Relaxed structures from a DFT study of the CsCl-type RuAl(110) / 7.9 N atoms per nm² / CsCl-type RuAl(110) junction

They can include metastable forms and reference structures, such as a clean host or a free molecule. Learned potentials proposed many of the starting structures, and made any amorphous part.

The stack (Al50N5Ru50), relaxed in r2SCAN under constraints:
105
Lattice="7.3069 0 0 2.4356 8.6113 0 0 0 33" pbc="T T F"
Ru 3.653 0 6.5
Al 6.089 0.861 6.5
Ru 1.218 1.722 6.5
Al 3.653 2.583 6.5
Ru 6.089 3.445 6.5
Al 1.218 4.306 6.5
Ru 3.653 5.167 6.5
Al 6.089 6.028 6.5
Ru 8.525 6.889 6.5
Al 3.653 7.75 6.5
Ru 0 0 8.609
Al 2.436 0.861 8.609
Ru 4.871 1.722 8.609
Al 7.307 2.583 8.609
Ru 2.436 3.445 8.609
Al 4.871 4.306 8.609
Ru 7.307 5.167 8.609
Al 2.436 6.028 8.609
Ru 4.871 6.889 8.609
Al 7.307 7.75 8.609
Al 6.084 0.86 10.7
Ru 1.202 1.74 10.689
Al 3.634 2.579 10.677
Ru 6.069 3.435 10.737
Al 8.515 4.307 10.708
Al 6.105 6.012 10.716
Ru 8.531 6.883 10.712
Al 3.643 7.737 10.688
Ru 6.102 8.605 10.685
Ru 3.647 5.149 10.761
Al 2.341 0.752 12.635
Ru 7.29 0.032 12.831
Al 7.303 2.606 12.808
Ru 4.889 6.907 12.819
Al 7.315 7.726 12.776
Ru 4.874 1.765 12.852
Ru 2.451 3.483 12.894
Al 4.926 4.353 12.88
Ru 7.367 5.164 12.868
Al 2.448 6.07 12.887
N 3.115 1.861 13.909
Al 6.153 0.89 14.848
Al 6.059 5.984 14.804
Al 3.622 7.725 14.828
Ru 3.788 0.145 14.967
Ru 1.289 1.863 15.043
Ru 6.205 3.522 15.076
Al 1.306 4.458 15.092
Ru 3.721 5.275 15.056
Ru 8.531 7.03 15.066
Al 3.81 2.853 15.311
N 6.683 7.076 16.142
N 1.993 0.107 16.192
N 6.861 1.925 16.232
Al 2.467 6.082 17.053
Ru 0.098 0.209 17.327
Ru 5.068 1.92 17.296
Ru 2.574 3.654 17.316
Al 4.977 4.478 17.298
Ru 7.381 5.421 17.294
Ru 5.01 7.014 17.405
Al 2.677 1.2 17.545
Al 7.457 8.059 17.508
Al 7.546 2.97 17.579
N 3.169 7.081 18.446
Ru 3.88 0.29 19.539
Al 3.845 2.867 19.489
Ru 6.229 3.774 19.507
Al 1.36 4.592 19.484
Ru 3.821 5.446 19.497
Ru 8.735 7.198 19.498
Al 6.294 1.218 19.584
Ru 1.409 2.03 19.55
Al 6.3 6.326 19.576
Al 3.955 8.181 19.73
Ru 2.643 3.785 21.613
Ru 7.535 5.502 21.632
Ru 0.191 0.332 21.68
Al 2.65 1.197 21.68
Ru 5.069 2.052 21.657
Al 7.494 2.924 21.653
Al 5.084 4.63 21.666
Al 2.655 6.362 21.692
Ru 5.089 7.199 21.683
Al 7.517 8.076 21.669
Ru 3.855 0.322 23.76
Al 6.291 1.183 23.76
Ru 1.419 2.045 23.76
Al 3.855 2.906 23.76
Ru 6.291 3.767 23.76
Al 1.419 4.628 23.76
Ru 3.855 5.489 23.76
Al 6.291 6.35 23.76
Ru 8.726 7.211 23.76
Al 3.855 8.072 23.76
Ru 0.202 0.322 25.869
Al 2.637 1.183 25.869
Ru 5.073 2.045 25.869
Al 7.509 2.906 25.869
Ru 2.637 3.767 25.869
Al 5.073 4.628 25.869
Ru 7.509 5.489 25.869
Al 2.637 6.35 25.869
Ru 5.073 7.211 25.869
Al 7.509 8.072 25.869

The stack (Al50N5Ru50), relaxed in r2SCAN under constraints:
105
Lattice="7.3069 0 0 2.4356 8.6113 0 0 0 33" pbc="T T F"
Ru 3.653 0 6.5
Al 6.089 0.861 6.5
Ru 1.218 1.722 6.5
Al 3.653 2.583 6.5
Ru 6.089 3.445 6.5
Al 1.218 4.306 6.5
Ru 3.653 5.167 6.5
Al 6.089 6.028 6.5
Ru 8.525 6.889 6.5
Al 3.653 7.75 6.5
Ru 0 0 8.609
Al 2.436 0.861 8.609
Ru 4.871 1.722 8.609
Al 7.307 2.583 8.609
Ru 2.436 3.445 8.609
Al 4.871 4.306 8.609
Ru 7.307 5.167 8.609
Al 2.436 6.028 8.609
Ru 4.871 6.889 8.609
Al 7.307 7.75 8.609
Ru 3.656 0 10.7
Al 6.071 0.852 10.703
Ru 1.229 1.711 10.688
Al 3.65 2.588 10.71
Ru 6.071 3.46 10.697
Al 1.218 4.29 10.689
Ru 3.644 5.165 10.739
Al 6.094 6.023 10.705
Ru 8.52 6.869 10.744
Al 3.65 7.747 10.697
Al 7.199 2.446 12.63
Al 2.44 0.844 12.777
Al 4.871 4.319 12.844
Ru 4.904 6.906 12.811
Al 7.315 7.773 12.824
Ru 2.448 8.604 12.837
Ru 4.827 1.755 12.87
Ru 2.462 3.469 12.869
Ru 7.342 5.163 12.876
Al 2.469 6.055 12.891
N 7.967 3.49 13.94
Al 6.083 0.869 14.815
Al 6.034 6.03 14.813
Al 3.622 7.723 14.834
Ru 3.691 0.149 15.028
Ru 1.455 1.823 14.957
Al 3.784 2.728 15.094
Ru 6.148 3.566 15.085
Ru 3.74 5.26 15.057
Ru 8.535 7.004 15.081
Al 1.412 4.502 15.281
N 1.835 0.193 16.212
N 6.905 1.82 16.179
N 6.741 7.057 16.157
Al 2.499 6.084 17.087
Ru 5.085 1.924 17.262
Ru 2.604 3.635 17.302
Al 4.988 4.465 17.277
Ru 7.396 5.402 17.287
Ru 5.022 7.022 17.343
Ru 7.337 0.201 17.402
Al 2.684 1.201 17.529
Al 7.547 2.926 17.531
Al 7.438 8.057 17.536
N 3.19 7.106 18.455
Ru 3.875 0.298 19.536
Ru 1.409 2.03 19.538
Al 3.857 2.867 19.481
Ru 6.245 3.767 19.49
Al 1.376 4.578 19.463
Ru 3.84 5.456 19.47
Ru 8.726 7.172 19.514
Al 6.286 1.215 19.587
Al 6.296 6.326 19.559
Al 3.958 8.19 19.737
Al 7.496 2.918 21.644
Ru 2.646 3.782 21.6
Al 5.087 4.623 21.65
Ru 7.536 5.494 21.621
Ru 0.191 0.328 21.679
Al 2.649 1.197 21.676
Ru 5.069 2.048 21.651
Al 2.661 6.353 21.684
Ru 5.093 7.193 21.675
Al 7.517 8.071 21.663
Ru 3.859 0.318 23.753
Al 6.295 1.18 23.753
Ru 1.423 2.041 23.753
Al 3.859 2.902 23.753
Ru 6.295 3.763 23.753
Al 1.423 4.624 23.753
Ru 3.859 5.485 23.753
Al 6.295 6.346 23.753
Ru 8.73 7.207 23.753
Al 3.859 8.069 23.753
Ru 0.206 0.318 25.862
Al 2.641 1.18 25.862
Ru 5.077 2.041 25.862
Al 7.513 2.902 25.862
Ru 2.641 3.763 25.862
Al 5.077 4.624 25.862
Ru 7.513 5.485 25.862
Al 2.641 6.346 25.862
Ru 5.077 7.207 25.862
Al 7.513 8.069 25.862

The stack (Al50N5Ru50), relaxed in r2SCAN under constraints:
105
Lattice="7.3069 0 0 2.4356 8.6113 0 0 0 33" pbc="T T F"
Ru 3.653 0 6.5
Al 6.089 0.861 6.5
Ru 1.218 1.722 6.5
Al 3.653 2.583 6.5
Ru 6.089 3.445 6.5
Al 1.218 4.306 6.5
Ru 3.653 5.167 6.5
Al 6.089 6.028 6.5
Ru 8.525 6.889 6.5
Al 3.653 7.75 6.5
Ru 0 0 8.609
Al 2.436 0.861 8.609
Ru 4.871 1.722 8.609
Al 7.307 2.583 8.609
Ru 2.436 3.445 8.609
Al 4.871 4.306 8.609
Ru 7.307 5.167 8.609
Al 2.436 6.028 8.609
Ru 4.871 6.889 8.609
Al 7.307 7.75 8.609
Al 6.085 0.859 10.706
Ru 1.215 1.701 10.746
Al 3.649 2.577 10.716
Ru 6.087 3.439 10.711
Al 8.513 4.285 10.693
Ru 3.671 5.153 10.691
Al 6.089 6.026 10.717
Ru 8.507 6.902 10.69
Al 3.642 7.736 10.677
Ru 6.071 8.605 10.733
Al 2.32 5.877 12.61
Ru 4.911 1.731 12.84
Al 7.328 2.614 12.843
Al 4.868 4.282 12.79
Al 7.299 7.763 12.802
Ru 0.034 0.025 12.866
Al 2.48 0.895 12.875
Ru 2.44 3.445 12.863
Ru 7.289 5.177 12.859
Ru 4.87 6.923 12.869
N 3.069 6.934 13.882
Al 6.095 0.908 14.846
Al 3.635 2.56 14.814
Al 6.143 6.036 14.833
Al 1.278 4.396 14.976
Ru 3.739 0.105 15.095
Ru 1.283 1.839 15.093
Ru 6.162 3.558 15.062
Ru 3.753 5.294 15.084
Ru 8.633 7.013 15.083
Al 3.818 7.979 15.207
N 6.877 1.92 16.215
N 4.342 3.61 16.154
N 6.828 7.071 16.185
Al 2.531 6.163 17.163
Ru 0.16 0.237 17.286
Ru 5.057 1.972 17.308
Ru 2.63 3.691 17.277
Ru 7.48 5.425 17.275
Ru 5.023 7.129 17.287
Al 2.635 1.135 17.394
Al 5.125 4.622 17.524
Al 7.512 8.105 17.537
Al 7.585 2.971 17.556
N 3.28 7.207 18.487
Ru 3.93 0.354 19.511
Ru 1.473 2.086 19.507
Al 3.892 2.917 19.527
Ru 6.308 3.8 19.53
Al 1.433 4.635 19.495
Ru 3.878 5.506 19.503
Ru 8.785 7.219 19.501
Al 6.352 1.249 19.58
Al 6.357 6.379 19.567
Al 4.028 8.265 19.759
Ru 2.698 3.83 21.624
Ru 7.585 5.537 21.636
Ru 0.242 0.378 21.679
Al 2.707 1.246 21.676
Ru 5.133 2.092 21.658
Al 7.571 2.954 21.653
Al 5.135 4.672 21.664
Al 2.706 6.406 21.693
Ru 5.149 7.24 21.679
Al 7.567 8.116 21.652
Ru 3.913 0.365 23.76
Al 6.349 1.226 23.76
Ru 1.478 2.087 23.76
Al 3.913 2.948 23.76
Ru 6.349 3.809 23.76
Al 1.478 4.67 23.76
Ru 3.913 5.531 23.76
Al 6.349 6.392 23.76
Ru 8.784 7.254 23.76
Al 3.913 8.115 23.76
Ru 0.26 0.365 25.869
Al 2.695 1.226 25.869
Ru 5.131 2.087 25.869
Al 7.567 2.948 25.869
Ru 2.695 3.809 25.869
Al 5.131 4.67 25.869
Ru 7.567 5.531 25.869
Al 2.695 6.392 25.869
Ru 5.131 7.254 25.869
Al 7.567 8.115 25.869

The stack (Al50N5Ru50), relaxed in r2SCAN under constraints:
105
Lattice="7.3069 0 0 2.4356 8.6113 0 0 0 33" pbc="T T F"
Ru 3.653 0 6.5
Al 6.089 0.861 6.5
Ru 1.218 1.722 6.5
Al 3.653 2.583 6.5
Ru 6.089 3.445 6.5
Al 1.218 4.306 6.5
Ru 3.653 5.167 6.5
Al 6.089 6.028 6.5
Ru 8.525 6.889 6.5
Al 3.653 7.75 6.5
Ru 0 0 8.609
Al 2.436 0.861 8.609
Ru 4.871 1.722 8.609
Al 7.307 2.583 8.609
Ru 2.436 3.445 8.609
Al 4.871 4.306 8.609
Ru 7.307 5.167 8.609
Al 2.436 6.028 8.609
Ru 4.871 6.889 8.609
Al 7.307 7.75 8.609
Al 6.084 0.839 10.71
Ru 1.214 1.723 10.672
Al 3.659 2.611 10.696
Ru 6.068 3.459 10.693
Al 8.52 4.3 10.694
Al 6.09 6.024 10.722
Al 3.659 7.751 10.692
Ru 6.111 8.596 10.68
Ru 3.643 5.177 10.774
Ru 8.533 6.871 10.766
Al 2.546 0.996 12.573
Al 7.195 2.452 12.603
Al 7.331 7.756 12.823
Ru 4.855 1.737 12.88
Ru 2.427 3.461 12.92
Al 4.85 4.299 12.858
Ru 7.301 5.154 12.905
Al 2.445 6.037 12.934
Ru 4.895 6.907 12.882
Ru 2.467 8.588 12.901
N 7.95 3.461 13.938
N 1.874 0.039 13.965
Al 5.991 0.805 14.861
Al 6.01 5.939 14.903
Ru 3.626 0.046 15.11
Ru 1.293 1.726 15.109
Al 3.723 2.64 15.093
Ru 6.144 3.479 15.086
Ru 3.709 5.172 15.082
Ru 8.497 6.941 15.103
Al 3.531 7.592 15.24
Al 1.37 4.453 15.306
N 6.803 1.787 16.223
N 6.705 7.028 16.215
Al 2.452 5.973 17.155
Ru 0.121 0.131 17.299
Ru 5.003 1.854 17.269
Ru 2.547 3.521 17.303
Al 4.939 4.403 17.303
Ru 7.358 5.334 17.307
Ru 4.934 7.011 17.317
Al 2.585 1.026 17.43
Al 7.492 2.858 17.571
Al 7.456 8.003 17.568
N 3.17 7.032 18.474
Ru 3.83 0.21 19.527
Ru 1.368 1.935 19.536
Al 3.799 2.764 19.474
Ru 6.186 3.676 19.496
Al 1.329 4.489 19.48
Ru 3.787 5.347 19.492
Ru 8.691 7.082 19.514
Al 6.25 1.118 19.571
Al 6.249 6.236 19.56
Al 3.921 8.11 19.742
Ru 5.025 1.95 21.648
Al 7.451 2.82 21.64
Ru 2.596 3.68 21.609
Ru 7.485 5.396 21.629
Ru 0.14 0.231 21.678
Al 2.602 1.099 21.677
Al 5.036 4.526 21.655
Al 2.611 6.255 21.682
Ru 5.046 7.096 21.675
Al 7.468 7.974 21.655
Ru 3.811 0.22 23.753
Al 6.246 1.081 23.753
Ru 1.375 1.942 23.753
Al 3.811 2.803 23.753
Ru 6.246 3.664 23.753
Al 1.375 4.526 23.753
Ru 3.811 5.387 23.753
Al 6.246 6.248 23.753
Ru 8.682 7.109 23.753
Al 3.811 7.97 23.753
Ru 0.157 0.22 25.863
Al 2.593 1.081 25.863
Ru 5.029 1.942 25.863
Al 7.464 2.803 25.863
Ru 2.593 3.664 25.863
Al 5.029 4.526 25.863
Ru 7.464 5.387 25.863
Al 2.593 6.248 25.863
Ru 5.029 7.109 25.863
Al 7.464 7.97 25.863

The stack (Al50N5Ru50), relaxed in r2SCAN under constraints:
105
Lattice="7.3069 0 0 2.4356 8.6113 0 0 0 33" pbc="T T F"
Ru 3.653 0 6.5
Al 6.089 0.861 6.5
Ru 1.218 1.722 6.5
Al 3.653 2.583 6.5
Ru 6.089 3.445 6.5
Al 1.218 4.306 6.5
Ru 3.653 5.167 6.5
Al 6.089 6.028 6.5
Ru 8.525 6.889 6.5
Al 3.653 7.75 6.5
Ru 0 0 8.609
Al 2.436 0.861 8.609
Ru 4.871 1.722 8.609
Al 7.307 2.583 8.609
Ru 2.436 3.445 8.609
Al 4.871 4.306 8.609
Ru 7.307 5.167 8.609
Al 2.436 6.028 8.609
Ru 4.871 6.889 8.609
Al 7.307 7.75 8.609
Ru 3.649 0.012 10.665
Al 6.101 0.89 10.698
Ru 1.201 1.736 10.697
Al 3.636 2.594 10.703
Al 1.222 4.302 10.724
Al 6.108 6.027 10.691
Ru 8.55 6.867 10.682
Al 3.65 7.735 10.694
Ru 6.075 3.453 10.768
Ru 3.665 5.159 10.774
Al 2.338 0.748 12.625
Al 7.427 7.894 12.55
Al 7.277 2.56 12.85
Ru 4.84 1.749 12.903
Ru 2.399 3.446 12.927
Al 4.865 4.298 12.919
Ru 7.327 5.137 12.889
Al 2.443 6.03 12.867
Ru 4.871 6.873 12.864
Ru 2.451 8.6 12.87
N 6.691 6.874 13.843
N 3.047 1.757 13.987
Al 6.089 0.793 14.855
Al 3.58 7.732 14.993
Ru 3.646 0.018 15.113
Ru 1.283 1.709 15.135
Ru 6.133 3.428 15.097
Al 1.244 4.317 15.145
Ru 3.616 5.223 15.059
Al 5.926 5.818 15.143
Ru 8.455 6.925 15.077
Al 3.737 2.787 15.342
N 6.803 1.797 16.237
N 6.734 7.039 16.325
Al 2.419 5.999 17.099
Ru 0.106 0.085 17.256
Ru 4.978 1.848 17.306
Ru 2.501 3.565 17.344
Al 4.903 4.405 17.343
Ru 7.338 5.313 17.332
Ru 4.888 7.035 17.271
Al 2.562 1.047 17.446
Al 7.47 2.849 17.581
Al 7.448 8.033 17.641
N 3.148 7.039 18.448
Ru 1.337 1.926 19.544
Al 3.766 2.771 19.484
Ru 6.158 3.67 19.513
Al 1.301 4.489 19.508
Ru 3.762 5.362 19.49
Ru 8.67 7.07 19.524
Ru 3.79 0.214 19.557
Al 6.227 1.111 19.581
Al 6.22 6.239 19.569
Al 3.883 8.099 19.749
Ru 2.567 3.673 21.622
Ru 7.451 5.392 21.643
Ru 0.106 0.225 21.69
Al 2.566 1.094 21.693
Ru 4.995 1.945 21.66
Al 7.422 2.815 21.651
Al 5.002 4.523 21.663
Al 2.58 6.245 21.692
Ru 5.013 7.091 21.686
Al 7.436 7.965 21.667
Ru 3.779 0.216 23.764
Al 6.215 1.077 23.764
Ru 1.344 1.938 23.764
Al 3.779 2.799 23.764
Ru 6.215 3.66 23.764
Al 1.344 4.522 23.764
Ru 3.779 5.383 23.764
Al 6.215 6.244 23.764
Ru 8.65 7.105 23.764
Al 3.779 7.966 23.764
Ru 0.126 0.216 25.874
Al 2.561 1.077 25.874
Ru 4.997 1.938 25.874
Al 7.433 2.799 25.874
Ru 2.561 3.66 25.874
Al 4.997 4.522 25.874
Ru 7.433 5.383 25.874
Al 2.561 6.244 25.874
Ru 4.997 7.105 25.874
Al 7.433 7.966 25.874

The stack (Al50N5Ru50), relaxed in r2SCAN under constraints:
105
Lattice="7.3069 0 0 2.4356 8.6113 0 0 0 33" pbc="T T F"
Ru 3.653 0 6.5
Al 6.089 0.861 6.5
Ru 1.218 1.722 6.5
Al 3.653 2.583 6.5
Ru 6.089 3.445 6.5
Al 1.218 4.306 6.5
Ru 3.653 5.167 6.5
Al 6.089 6.028 6.5
Ru 8.525 6.889 6.5
Al 3.653 7.75 6.5
Ru 0 0 8.609
Al 2.436 0.861 8.609
Ru 4.871 1.722 8.609
Al 7.307 2.583 8.609
Ru 2.436 3.445 8.609
Al 4.871 4.306 8.609
Ru 7.307 5.167 8.609
Al 2.436 6.028 8.609
Ru 4.871 6.889 8.609
Al 7.307 7.75 8.609
Al 6.084 0.854 10.708
Ru 1.212 1.714 10.709
Al 3.649 2.577 10.708
Ru 6.083 3.436 10.709
Al 8.52 4.299 10.708
Ru 3.648 5.159 10.709
Al 6.084 6.021 10.708
Ru 8.519 6.881 10.709
Al 3.649 7.743 10.708
Ru 6.083 8.603 10.709
Ru 0.005 0.007 12.829
Al 2.432 0.856 12.803
Ru 4.876 1.729 12.829
Al 7.304 2.579 12.803
Ru 2.441 3.451 12.829
Al 4.868 4.301 12.803
Ru 7.312 5.174 12.829
Al 2.432 6.023 12.803
Ru 4.876 6.896 12.829
Al 7.304 7.745 12.803
Al 6.156 0.955 14.875
Al 3.721 2.678 14.875
Al 1.285 4.4 14.875
Al 6.156 6.122 14.875
Al 3.721 7.844 14.875
Ru 3.7 0.065 14.964
Ru 1.264 1.787 14.964
Ru 6.136 3.509 14.964
Ru 3.7 5.232 14.964
Ru 8.571 6.954 14.964
N 4.547 1.261 16.314
N 2.111 2.984 16.314
N 6.983 4.706 16.314
N 4.547 6.428 16.314
N 9.418 8.15 16.314
Ru 2.788 1.357 17.465
Ru 7.659 3.08 17.465
Ru 5.224 4.802 17.465
Ru 2.788 6.524 17.465
Ru 7.659 8.246 17.465
Al 0.409 0.577 17.686
Al 5.28 2.299 17.686
Al 2.845 4.021 17.686
Al 7.716 5.743 17.686
Al 5.28 7.466 17.686
Al 4.051 0.559 19.718
Ru 6.481 1.412 19.661
Al 1.615 2.281 19.718
Ru 4.045 3.135 19.661
Al 6.486 4.004 19.718
Ru 1.609 4.857 19.661
Al 4.051 5.726 19.718
Ru 6.481 6.579 19.661
Al 8.922 7.448 19.718
Ru 4.045 8.301 19.661
Al 0.383 0.539 21.794
Ru 2.821 1.402 21.798
Al 5.254 2.261 21.794
Ru 7.692 3.125 21.798
Al 2.818 3.983 21.794
Ru 5.256 4.847 21.798
Al 7.69 5.705 21.794
Ru 2.821 6.569 21.798
Al 5.254 7.428 21.794
Ru 7.692 8.291 21.798
Al 4.038 0.542 23.895
Ru 6.474 1.403 23.895
Al 1.603 2.264 23.895
Ru 4.038 3.125 23.895
Al 6.474 3.987 23.895
Ru 1.603 4.848 23.895
Al 4.038 5.709 23.895
Ru 6.474 6.57 23.895
Al 8.909 7.431 23.895
Ru 4.038 8.292 23.895
Al 0.385 0.542 26.004
Ru 2.82 1.403 26.004
Al 5.256 2.264 26.004
Ru 7.692 3.125 26.004
Al 2.82 3.987 26.004
Ru 5.256 4.848 26.004
Al 7.692 5.709 26.004
Ru 2.82 6.57 26.004
Al 5.256 7.431 26.004
Ru 7.692 8.292 26.004

The stack (Al50N5Ru50), relaxed in r2SCAN under constraints:
105
Lattice="7.3069 0 0 2.4356 8.6113 0 0 0 33" pbc="T T F"
Ru 3.653 0 6.5
Al 6.089 0.861 6.5
Ru 1.218 1.722 6.5
Al 3.653 2.583 6.5
Ru 6.089 3.445 6.5
Al 1.218 4.306 6.5
Ru 3.653 5.167 6.5
Al 6.089 6.028 6.5
Ru 8.525 6.889 6.5
Al 3.653 7.75 6.5
Ru 0 0 8.609
Al 2.436 0.861 8.609
Ru 4.871 1.722 8.609
Al 7.307 2.583 8.609
Ru 2.436 3.445 8.609
Al 4.871 4.306 8.609
Ru 7.307 5.167 8.609
Al 2.436 6.028 8.609
Ru 4.871 6.889 8.609
Al 7.307 7.75 8.609
Al 6.097 0.861 10.719
Ru 1.206 1.731 10.693
Al 3.679 2.593 10.7
Ru 6.088 3.441 10.709
Al 8.524 4.314 10.694
Ru 3.657 5.193 10.742
Al 6.087 6.035 10.697
Ru 8.541 6.899 10.74
Al 3.655 7.772 10.687
Ru 6.107 8.599 10.693
Al 2.542 0.994 12.624
Al 7.306 2.596 12.8
Ru 2.422 3.44 12.814
Al 4.85 4.255 12.817
Ru 7.258 5.157 12.809
Al 7.303 7.725 12.819
Ru 4.909 1.663 12.893
Al 2.388 6.005 12.874
Ru 4.837 6.894 12.875
Ru 9.732 8.596 12.916
N 4.218 8.553 13.932
Al 3.713 2.659 14.807
Al 1.249 4.349 14.756
Al 5.937 5.782 14.799
Ru 3.608 5.093 15.046
Al 6.029 0.777 15.102
Ru 1.124 1.641 15.068
Ru 6.084 3.339 15.07
Ru 8.398 6.838 15.078
Ru 6.03 8.514 15.127
Al 3.434 7.537 15.259
N 3.009 1.633 16.179
N 7.824 3.386 16.17
N 6.605 6.794 16.183
Al 2.317 5.781 17.045
Ru 4.767 1.618 17.27
Ru 2.343 3.328 17.302
Al 4.767 4.173 17.251
Ru 7.229 5.055 17.251
Ru 4.823 6.761 17.307
Ru 9.652 8.494 17.326
Al 7.135 2.339 17.543
Al 2.289 0.667 17.61
Al 7.291 7.776 17.578
N 2.979 6.76 18.438
Al 3.575 2.48 19.52
Ru 5.971 3.377 19.455
Al 8.411 4.193 19.511
Ru 3.578 5.052 19.45
Al 6.045 5.935 19.549
Ru 8.479 6.776 19.496
Al 6.024 0.806 19.578
Ru 1.145 1.657 19.551
Ru 6.056 8.518 19.557
Al 3.694 7.796 19.762
Al 7.225 2.531 21.646
Ru 2.378 3.389 21.622
Al 4.818 4.231 21.638
Ru 7.262 5.097 21.629
Al 2.385 0.806 21.686
Ru 4.809 1.654 21.654
Al 2.398 5.959 21.671
Ru 4.832 6.794 21.677
Al 7.265 7.669 21.662
Ru 9.669 8.55 21.681
Al 6.031 0.788 23.756
Ru 1.16 1.649 23.756
Al 3.596 2.51 23.756
Ru 6.031 3.371 23.756
Al 8.467 4.232 23.756
Ru 3.596 5.093 23.756
Al 6.031 5.954 23.756
Ru 8.467 6.816 23.756
Al 3.596 7.677 23.756
Ru 6.031 8.538 23.756
Al 2.378 0.788 25.865
Ru 4.813 1.649 25.865
Al 7.249 2.51 25.865
Ru 2.378 3.371 25.865
Al 4.813 4.232 25.865
Ru 7.249 5.093 25.865
Al 2.378 5.954 25.865
Ru 4.813 6.816 25.865
Al 7.249 7.677 25.865
Ru 9.685 8.538 25.865

The stack (Al50N5Ru50), relaxed in r2SCAN under constraints:
105
Lattice="7.3069 0 0 2.4356 8.6113 0 0 0 33" pbc="T T F"
Ru 3.653 0 6.5
Al 6.089 0.861 6.5
Ru 1.218 1.722 6.5
Al 3.653 2.583 6.5
Ru 6.089 3.445 6.5
Al 1.218 4.306 6.5
Ru 3.653 5.167 6.5
Al 6.089 6.028 6.5
Ru 8.525 6.889 6.5
Al 3.653 7.75 6.5
Ru 0 0 8.609
Al 2.436 0.861 8.609
Ru 4.871 1.722 8.609
Al 7.307 2.583 8.609
Ru 2.436 3.445 8.609
Al 4.871 4.306 8.609
Ru 7.307 5.167 8.609
Al 2.436 6.028 8.609
Ru 4.871 6.889 8.609
Al 7.307 7.75 8.609
Ru 3.66 0.003 10.684
Al 6.08 0.86 10.718
Ru 1.2 1.735 10.698
Al 3.643 2.575 10.703
Ru 6.073 3.427 10.729
Al 1.222 4.296 10.698
Ru 3.661 5.146 10.731
Al 6.091 6.017 10.717
Ru 8.521 6.881 10.699
Al 3.641 7.739 10.689
Al 2.331 0.755 12.66
Al 7.271 7.745 12.739
Ru 7.275 0.012 12.845
Al 7.317 2.584 12.847
Ru 7.357 5.127 12.823
Al 2.479 6.032 12.797
Ru 4.87 6.92 12.825
Ru 4.901 1.759 12.91
Ru 2.463 3.454 12.885
Al 4.918 4.339 12.864
N 3.12 1.815 13.964
Al 6.022 5.996 14.799
Ru 8.423 6.841 14.776
Al 6.169 0.813 14.947
Ru 3.702 5.304 14.996
Al 3.623 7.83 14.968
Ru 3.684 0.144 15.086
Ru 1.361 1.865 15.137
Ru 6.225 3.557 15.085
Al 1.335 4.407 15.075
Al 3.847 2.873 15.318
N 6.773 7.104 16.115
N 6.927 1.951 16.242
N 9.275 7.959 16.195
Al 2.518 6.245 17.007
Ru 5.15 2.049 17.327
Ru 2.644 3.776 17.321
Al 5.026 4.611 17.269
Ru 7.439 5.51 17.263
Ru 5.045 7.214 17.253
Al 2.778 1.254 17.442
Al 7.647 8.153 17.42
Ru 0.412 0.514 17.532
Al 7.622 3.081 17.567
N 3.276 7.243 18.396
Ru 4.006 0.404 19.491
Al 3.943 2.995 19.475
Ru 6.326 3.907 19.496
Al 1.469 4.734 19.468
Ru 3.93 5.591 19.48
Al 6.392 6.459 19.519
Ru 8.838 7.31 19.501
Al 6.402 1.349 19.598
Ru 1.537 2.183 19.582
Al 4.084 8.306 19.719
Ru 5.175 2.183 21.644
Al 7.598 3.058 21.645
Ru 2.751 3.917 21.611
Al 5.186 4.763 21.642
Ru 7.635 5.628 21.617
Al 7.619 8.205 21.648
Ru 0.302 0.459 21.672
Al 2.771 1.317 21.665
Al 2.762 6.486 21.666
Ru 5.199 7.324 21.664
Ru 3.963 0.449 23.744
Al 6.399 1.31 23.744
Ru 1.527 2.171 23.744
Al 3.963 3.033 23.744
Ru 6.399 3.894 23.744
Al 1.527 4.755 23.744
Ru 3.963 5.616 23.744
Al 6.399 6.477 23.744
Ru 8.834 7.338 23.744
Al 3.963 8.199 23.744
Ru 0.31 0.449 25.854
Al 2.745 1.31 25.854
Ru 5.181 2.171 25.854
Al 7.617 3.033 25.854
Ru 2.745 3.894 25.854
Al 5.181 4.755 25.854
Ru 7.617 5.616 25.854
Al 2.745 6.477 25.854
Ru 5.181 7.338 25.854
Al 7.617 8.199 25.854
